Relaxed structures from a DFT study of N at the coincidence interface of Ru(0001) with N-terminated TiN(111)

They can include metastable forms and reference structures, such as a clean host or a free molecule. Learned potentials proposed many of the starting structures, and made any amorphous part.

A slab (N53Ru96Ti39), relaxed in r2SCAN with the first 42 atoms held:
188
Lattice="10.8172 0 0 -5.4086 9.368 0 0 0 32.32" pbc="T T F"
Ti 9.144 0.447 12.426
Ti 2.055 4.119 12.426
Ti -0.004 6.265 12.419
Ti 2.906 6.959 12.419
Ti -2.037 8.423 12.426
Ti 0.85 9.132 12.419
Ti 4.148 1.972 12.506
Ti 7.049 2.635 12.461
Ti -0.861 3.333 12.506
Ti 4.997 4.84 12.461
Ti -2.885 5.514 12.461
Ti 5.874 7.683 12.506
Ti 1.251 1.207 12.551
N 6.66 4.33 13.327
N 5.814 1.442 13.391
N 8.689 2.129 13.389
N 3.739 3.672 13.389
N -1.234 5.041 13.391
N 4.582 6.506 13.391
N -3.267 7.187 13.389
N 2.965 0.698 13.546
N 0.834 2.946 13.546
N 1.654 5.78 13.539
N -0.399 7.939 13.539
N 2.498 8.637 13.539
N 5.362 9.345 13.546
Ru 1.289 4.349 15.199
Ru -1.455 8.971 15.199
Ru 3.919 9.037 15.199
Ru 2.671 1.917 15.264
Ru 5.382 1.933 15.306
Ru 8.087 2.047 15.318
Ru -0.074 2.081 15.264
Ru 3.969 4.234 15.318
Ru 6.66 4.33 15.319
Ru -1.444 4.422 15.306
Ru 2.573 6.64 15.287
Ru 5.222 6.634 15.306
Ru -2.895 6.707 15.318
Ru -0.114 6.713 15.287
Ru -4.252 8.99 15.264
Ru 1.293 9.004 15.287
N 0.006 0.008 6.518
N 2.911 0.729 6.516
N 5.824 1.448 6.505
N 8.742 2.166 6.508
N 0.835 2.884 6.517
N 3.743 3.607 6.508
N 6.659 4.33 6.497
N -1.244 5.047 6.505
N 1.667 5.767 6.502
N 4.581 6.494 6.505
N -3.326 7.216 6.506
N -0.417 7.934 6.504
N 2.502 8.655 6.502
Ti 1.251 7.452 7.243
Ti 4.575 0.246 7.26
Ti 7.488 0.969 7.253
Ti -0.415 1.687 7.272
Ti 2.499 2.409 7.272
Ti 5.411 3.131 7.252
Ti 8.322 3.848 7.252
Ti 0.42 4.567 7.26
Ti 3.334 5.292 7.253
Ti 6.245 6.011 7.252
Ti -1.663 6.728 7.253
Ti 4.164 8.176 7.26
Ti -3.741 8.892 7.272
N 9.161 0.487 8.803
N 1.251 1.207 8.825
N 4.157 1.929 8.804
N 7.077 2.651 8.793
N -0.828 3.363 8.804
N 2.08 4.084 8.803
N 4.997 4.807 8.793
N -2.913 5.531 8.793
N 0.001 6.249 8.787
N 2.918 6.971 8.787
N 5.832 7.698 8.804
N -2.081 8.418 8.803
N 0.834 9.137 8.787
Ti 0.008 0.006 9.946
Ti 2.912 0.732 9.946
Ti 5.809 1.436 9.916
Ti 8.737 2.157 9.917
Ti 0.832 2.884 9.946
Ti 3.74 3.617 9.917
Ti 6.66 4.33 9.888
Ti -1.227 5.04 9.916
Ti 1.672 5.784 9.905
Ti 4.578 6.513 9.916
Ti -3.315 7.215 9.917
Ti -0.405 7.922 9.904
Ti 2.485 8.652 9.905
N 4.577 0.24 11.142
N 7.492 0.962 11.126
N 5.406 3.124 11.11
N 8.33 3.847 11.11
N 0.425 4.572 11.142
N 3.326 5.293 11.126
N 6.242 6.018 11.11
N -1.657 6.735 11.126
N 1.251 7.452 11.138
N 4.159 8.178 11.142
N -0.404 1.688 11.176
N 2.495 2.399 11.176
N -3.747 8.902 11.176
Ru -0.107 0.437 17.339
Ru 2.592 0.417 17.338
Ru 5.293 0.414 17.348
Ru 8.016 0.43 17.339
Ru 1.259 2.765 17.338
Ru -0.085 5.107 17.346
Ru 2.6 5.103 17.338
Ru -1.461 7.457 17.335
Ru 1.247 7.452 17.336
Ru 3.948 7.467 17.349
Ru 3.949 2.749 17.366
Ru -1.438 2.774 17.364
Ru 6.662 2.773 17.372
Ru -2.816 5.111 17.37
Ru 5.306 5.103 17.372
Ru -4.177 7.465 17.363
Ru -0.1 1.988 19.495
Ru 2.6 1.979 19.49
Ru 5.31 1.98 19.487
Ru 8.011 1.99 19.483
Ru -1.456 4.336 19.48
Ru 1.254 4.326 19.476
Ru 3.953 4.321 19.488
Ru 6.654 4.326 19.49
Ru -2.817 6.672 19.48
Ru -0.107 6.67 19.466
Ru 2.6 6.671 19.471
Ru 5.295 6.667 19.483
Ru -4.17 9.014 19.495
Ru -1.461 9.008 19.475
Ru 1.252 9.013 19.472
Ru 3.948 9.015 19.476
Ru -0.113 0.422 21.648
Ru 2.599 0.422 21.638
Ru 5.303 0.42 21.645
Ru -1.456 2.767 21.622
Ru 1.242 2.769 21.638
Ru 3.948 2.765 21.633
Ru 6.65 2.766 21.628
Ru -2.812 5.11 21.628
Ru -0.105 5.108 21.626
Ru 2.593 5.113 21.641
Ru 5.297 5.106 21.626
Ru -4.164 7.454 21.623
Ru -1.46 7.456 21.621
Ru 1.245 7.452 21.646
Ru 8.006 0.42 21.65
Ru 3.944 7.452 21.656
Ru -0.119 6.665 23.748
Ru -0.114 1.986 23.767
Ru 2.593 1.984 23.764
Ru 5.3 1.986 23.766
Ru 8.005 1.995 23.75
Ru -1.461 4.326 23.762
Ru 1.239 4.329 23.762
Ru 3.948 4.328 23.764
Ru 6.649 4.328 23.764
Ru -2.815 6.672 23.762
Ru 2.593 6.671 23.777
Ru 5.307 6.665 23.751
Ru -4.168 9.008 23.767
Ru -1.462 9.007 23.764
Ru 1.246 9.01 23.776
Ru 3.943 9.01 23.775
Ru 2.593 0.426 25.809
Ru -0.053 0.458 25.824
Ru 5.241 0.456 25.823
Ru -1.473 2.75 25.805
Ru 6.66 2.747 25.804
Ru 1.242 2.765 25.81
Ru 3.942 2.762 25.806
Ru 2.591 5.04 25.821
Ru -2.813 5.109 25.802
Ru -0.098 5.128 25.805
Ru 5.286 5.124 25.804
Ru -4.188 7.451 25.804
Ru -1.441 7.451 25.806
Ru 8 0.547 25.932
Ru 1.139 7.387 25.929
Ru 4.047 7.387 25.931
N 2.591 8.235 26.827

A slab (N53Ru95Ti39), relaxed in r2SCAN with the first 42 atoms held:
187
Lattice="10.8172 0 0 -5.4086 9.368 0 0 0 32.32" pbc="T T F"
Ti 9.144 0.447 12.426
Ti 2.055 4.119 12.426
Ti -0.004 6.265 12.419
Ti 2.906 6.959 12.419
Ti -2.037 8.423 12.426
Ti 0.85 9.132 12.419
Ti 4.148 1.972 12.506
Ti 7.049 2.635 12.461
Ti -0.861 3.333 12.506
Ti 4.997 4.84 12.461
Ti -2.885 5.514 12.461
Ti 5.874 7.683 12.506
Ti 1.251 1.207 12.551
N 6.66 4.33 13.327
N 5.814 1.442 13.391
N 8.689 2.129 13.389
N 3.739 3.672 13.389
N -1.234 5.041 13.391
N 4.582 6.506 13.391
N -3.267 7.187 13.389
N 2.965 0.698 13.546
N 0.834 2.946 13.546
N 1.654 5.78 13.539
N -0.399 7.939 13.539
N 2.498 8.637 13.539
N 5.362 9.345 13.546
Ru 1.289 4.349 15.199
Ru -1.455 8.971 15.199
Ru 3.919 9.037 15.199
Ru 2.671 1.917 15.264
Ru 5.382 1.933 15.306
Ru 8.087 2.047 15.318
Ru -0.074 2.081 15.264
Ru 3.969 4.234 15.318
Ru 6.66 4.33 15.319
Ru -1.444 4.422 15.306
Ru 2.573 6.64 15.287
Ru 5.222 6.634 15.306
Ru -2.895 6.707 15.318
Ru -0.114 6.713 15.287
Ru -4.252 8.99 15.264
Ru 1.293 9.004 15.287
N 0.007 0.008 6.517
N 2.912 0.729 6.517
N 5.825 1.448 6.505
N 8.743 2.166 6.507
N 0.836 2.884 6.517
N 3.744 3.607 6.507
N 6.66 4.33 6.499
N -1.244 5.047 6.505
N 1.668 5.767 6.503
N 4.582 6.494 6.505
N -3.325 7.216 6.507
N -0.416 7.935 6.503
N 2.503 8.655 6.503
Ti 1.251 7.452 7.243
Ti 4.576 0.246 7.26
Ti 7.49 0.969 7.253
Ti -0.414 1.687 7.272
Ti 2.5 2.409 7.272
Ti 5.411 3.131 7.252
Ti 8.323 3.848 7.252
Ti 0.422 4.567 7.26
Ti 3.335 5.292 7.253
Ti 6.246 6.011 7.252
Ti -1.661 6.728 7.253
Ti 4.165 8.177 7.26
Ti -3.74 8.892 7.272
N 9.162 0.487 8.803
N 1.251 1.207 8.825
N 4.157 1.929 8.804
N 7.078 2.651 8.793
N -0.827 3.363 8.804
N 2.081 4.084 8.803
N 4.997 4.807 8.793
N -2.913 5.531 8.793
N 0.002 6.249 8.787
N 2.919 6.972 8.787
N 5.832 7.698 8.804
N -2.08 8.418 8.803
N 0.834 9.137 8.788
Ti 0.008 0.006 9.946
Ti 2.913 0.732 9.946
Ti 5.809 1.436 9.916
Ti 8.737 2.157 9.917
Ti 0.833 2.884 9.945
Ti 3.74 3.617 9.917
Ti 6.66 4.33 9.888
Ti -1.226 5.04 9.916
Ti 1.673 5.784 9.905
Ti 4.578 6.514 9.916
Ti -3.314 7.215 9.917
Ti -0.405 7.922 9.905
Ti 2.486 8.652 9.905
N 4.578 0.24 11.142
N 7.493 0.962 11.126
N 5.407 3.124 11.11
N 8.33 3.847 11.11
N 0.425 4.571 11.142
N 3.327 5.293 11.126
N 6.242 6.018 11.11
N -1.657 6.735 11.126
N 1.251 7.452 11.139
N 4.159 8.178 11.142
N -0.404 1.688 11.176
N 2.495 2.399 11.176
N -3.746 8.902 11.176
Ru -0.105 0.437 17.337
Ru 2.595 0.418 17.337
Ru 5.294 0.413 17.349
Ru 8.018 0.429 17.339
Ru 1.261 2.764 17.338
Ru -0.084 5.107 17.346
Ru 2.602 5.103 17.335
Ru -1.461 7.456 17.337
Ru 1.25 7.452 17.333
Ru 3.95 7.469 17.348
Ru 3.95 2.749 17.367
Ru -1.436 2.774 17.367
Ru 6.664 2.774 17.374
Ru -2.813 5.113 17.375
Ru 5.31 5.104 17.374
Ru -4.173 7.463 17.366
Ru -0.098 1.994 19.494
Ru 2.605 1.981 19.493
Ru 5.311 1.981 19.48
Ru 8.018 1.99 19.48
Ru -1.452 4.335 19.476
Ru 1.257 4.327 19.475
Ru 3.957 4.322 19.476
Ru 6.66 4.332 19.49
Ru -2.812 6.668 19.487
Ru -0.103 6.669 19.469
Ru 2.602 6.667 19.47
Ru 5.298 6.663 19.486
Ru -4.164 9.014 19.493
Ru -1.455 9.008 19.474
Ru 1.252 9.013 19.459
Ru 3.951 9.019 19.474
Ru -0.107 0.426 21.631
Ru 2.607 0.425 21.631
Ru 5.313 0.425 21.644
Ru 8.006 0.425 21.64
Ru -1.458 2.77 21.642
Ru 1.25 2.767 21.635
Ru 3.958 2.769 21.64
Ru 6.66 2.765 21.614
Ru -2.804 5.105 21.645
Ru -0.106 5.108 21.636
Ru 2.605 5.106 21.631
Ru 5.303 5.103 21.645
Ru -4.16 7.449 21.625
Ru -1.454 7.455 21.629
Ru 1.249 7.459 21.627
Ru 3.952 7.453 21.631
Ru -4.16 9.012 23.742
Ru -0.107 1.988 23.767
Ru 2.606 1.987 23.768
Ru 5.287 1.974 23.785
Ru 8.029 1.974 23.786
Ru -1.446 4.332 23.79
Ru 1.249 4.331 23.764
Ru 3.944 4.331 23.79
Ru 6.657 4.348 23.785
Ru -2.807 6.665 23.764
Ru -0.099 6.667 23.765
Ru 2.597 6.667 23.765
Ru 5.305 6.665 23.765
Ru -1.45 9.014 23.764
Ru 1.25 9.001 23.789
Ru 3.948 9.014 23.763
N 6.656 2.765 24.953
Ru 5.244 0.332 25.838
Ru 8.076 0.333 25.837
Ru -0.096 0.421 25.801
Ru 2.598 0.421 25.801
Ru -1.345 2.753 25.837
Ru 1.249 2.769 25.807
Ru 3.844 2.751 25.837
Ru -0.095 5.115 25.83
Ru 2.594 5.112 25.828
Ru -2.762 5.21 25.835
Ru 5.264 5.208 25.835
Ru -1.45 7.449 25.804
Ru 1.25 7.44 25.827
Ru 3.947 7.446 25.805
Ru -4.159 7.455 25.797

A slab (N53Ru96Ti39), relaxed in r2SCAN with the first 42 atoms held:
188
Lattice="10.8172 0 0 -5.4086 9.368 0 0 0 32.32" pbc="T T F"
Ti 9.144 0.447 12.426
Ti 2.055 4.119 12.426
Ti -0.004 6.265 12.419
Ti 2.906 6.959 12.419
Ti -2.037 8.423 12.426
Ti 0.85 9.132 12.419
Ti 4.148 1.972 12.506
Ti 7.049 2.635 12.461
Ti -0.861 3.333 12.506
Ti 4.997 4.84 12.461
Ti -2.885 5.514 12.461
Ti 5.874 7.683 12.506
Ti 1.251 1.207 12.551
N 6.66 4.33 13.327
N 5.814 1.442 13.391
N 8.689 2.129 13.389
N 3.739 3.672 13.389
N -1.234 5.041 13.391
N 4.582 6.506 13.391
N -3.267 7.187 13.389
N 2.965 0.698 13.546
N 0.834 2.946 13.546
N 1.654 5.78 13.539
N -0.399 7.939 13.539
N 2.498 8.637 13.539
N 5.362 9.345 13.546
Ru 1.289 4.349 15.199
Ru -1.455 8.971 15.199
Ru 3.919 9.037 15.199
Ru 2.671 1.917 15.264
Ru 5.382 1.933 15.306
Ru 8.087 2.047 15.318
Ru -0.074 2.081 15.264
Ru 3.969 4.234 15.318
Ru 6.66 4.33 15.319
Ru -1.444 4.422 15.306
Ru 2.573 6.64 15.287
Ru 5.222 6.634 15.306
Ru -2.895 6.707 15.318
Ru -0.114 6.713 15.287
Ru -4.252 8.99 15.264
Ru 1.293 9.004 15.287
N 2.909 0.723 4.324
N 2.925 0.717 5.418
N 5.794 1.415 6.527
N 8.761 2.167 6.492
N 0.877 2.873 6.539
N 3.708 3.569 6.53
N 6.65 4.311 6.486
N -1.258 5.062 6.491
N 1.661 5.766 6.47
N 4.582 6.489 6.475
N -3.341 7.258 6.532
N -0.434 7.979 6.522
N 2.503 8.658 6.47
N -5.355 9.365 6.538
Ti 7.518 0.976 7.245
Ti 8.321 3.846 7.25
Ti 3.333 5.308 7.24
Ti 6.236 5.98 7.246
Ti 1.263 7.442 7.23
Ti 4.146 8.168 7.246
Ti -0.394 1.686 7.282
Ti 5.396 3.11 7.265
Ti 0.397 4.59 7.25
Ti -1.674 6.747 7.263
Ti 4.749 0.195 7.503
Ti 2.453 2.585 7.52
Ti -3.874 8.767 7.519
N 2.916 6.969 8.744
N 0.834 9.13 8.736
N 9.153 0.491 8.784
N 1.274 1.2 8.785
N 4.139 1.912 8.764
N 7.075 2.651 8.782
N -0.828 3.358 8.791
N 2.083 4.089 8.755
N 5.005 4.808 8.776
N -2.911 5.531 8.782
N -0.001 6.24 8.768
N 5.827 7.698 8.758
N -2.087 8.439 8.766
Ti 8.728 2.158 9.91
Ti 6.665 4.341 9.883
Ti -1.222 5.03 9.911
Ti 1.685 5.757 9.891
Ti 4.595 6.538 9.905
Ti -0.424 7.896 9.938
Ti 2.453 8.658 9.892
Ti -0.003 0.033 9.981
Ti 2.912 0.734 9.967
Ti 5.803 1.462 9.955
Ti 0.808 2.856 9.989
Ti 3.772 3.608 9.954
Ti -3.279 7.209 9.96
N 4.58 0.24 11.146
N 7.496 0.955 11.127
N 5.417 3.136 11.122
N 8.331 3.846 11.107
N 0.427 4.576 11.14
N 3.323 5.303 11.121
N 6.235 6.016 11.107
N -1.652 6.719 11.14
N 1.259 7.446 11.134
N 4.15 8.17 11.138
N -0.418 1.69 11.19
N 2.499 2.401 11.179
N -3.75 8.902 11.18
Ru -0.105 0.438 17.335
Ru 2.594 0.418 17.337
Ru 5.295 0.414 17.346
Ru 8.017 0.43 17.337
Ru 1.261 2.765 17.337
Ru -0.085 5.108 17.347
Ru 2.602 5.104 17.336
Ru -1.46 7.456 17.336
Ru 1.25 7.453 17.333
Ru 3.948 7.469 17.346
Ru -1.436 2.776 17.365
Ru 3.951 2.75 17.364
Ru 6.664 2.775 17.373
Ru -2.814 5.112 17.373
Ru 5.309 5.102 17.373
Ru -4.173 7.465 17.364
Ru -0.097 1.992 19.491
Ru 2.604 1.98 19.491
Ru 5.314 1.983 19.484
Ru 8.015 1.994 19.484
Ru -1.454 4.337 19.484
Ru 1.256 4.326 19.471
Ru 3.958 4.322 19.484
Ru 6.659 4.329 19.495
Ru -2.813 6.672 19.484
Ru -0.105 6.672 19.466
Ru 2.604 6.669 19.466
Ru 5.3 6.667 19.483
Ru -4.165 9.015 19.49
Ru -1.459 9.009 19.472
Ru 1.252 9.015 19.466
Ru 3.954 9.019 19.471
Ru -0.104 0.426 21.64
Ru 2.603 0.426 21.64
Ru 5.306 0.424 21.637
Ru 8.01 0.423 21.632
Ru -1.453 2.769 21.634
Ru 1.249 2.771 21.64
Ru 3.952 2.767 21.634
Ru 6.658 2.767 21.639
Ru -2.806 5.113 21.639
Ru -0.101 5.114 21.637
Ru 2.598 5.112 21.632
Ru 5.303 5.112 21.638
Ru -4.161 7.455 21.634
Ru -1.452 7.455 21.632
Ru 1.249 7.453 21.626
Ru 3.95 7.454 21.636
Ru -0.104 1.988 23.771
Ru 2.599 1.988 23.77
Ru 5.303 1.988 23.768
Ru 8.009 1.987 23.768
Ru -1.456 4.33 23.768
Ru 1.248 4.33 23.766
Ru 3.951 4.329 23.768
Ru 6.656 4.33 23.77
Ru -2.809 6.674 23.768
Ru -0.104 6.673 23.767
Ru 2.599 6.672 23.767
Ru 5.304 6.673 23.768
Ru -4.161 9.014 23.77
Ru -1.457 9.014 23.766
Ru 1.249 9.013 23.767
Ru 3.952 9.014 23.766
Ru -0.103 0.427 25.816
Ru 2.6 0.428 25.816
Ru 5.307 0.425 25.814
Ru 8.009 0.425 25.813
Ru -1.455 2.769 25.813
Ru 1.248 2.769 25.816
Ru 3.953 2.768 25.813
Ru 6.658 2.768 25.812
Ru -2.807 5.112 25.812
Ru -0.103 5.114 25.814
Ru 2.6 5.112 25.813
Ru 5.304 5.111 25.812
Ru -4.161 7.453 25.813
Ru -1.455 7.454 25.814
Ru 1.249 7.453 25.811
Ru 3.95 7.452 25.814
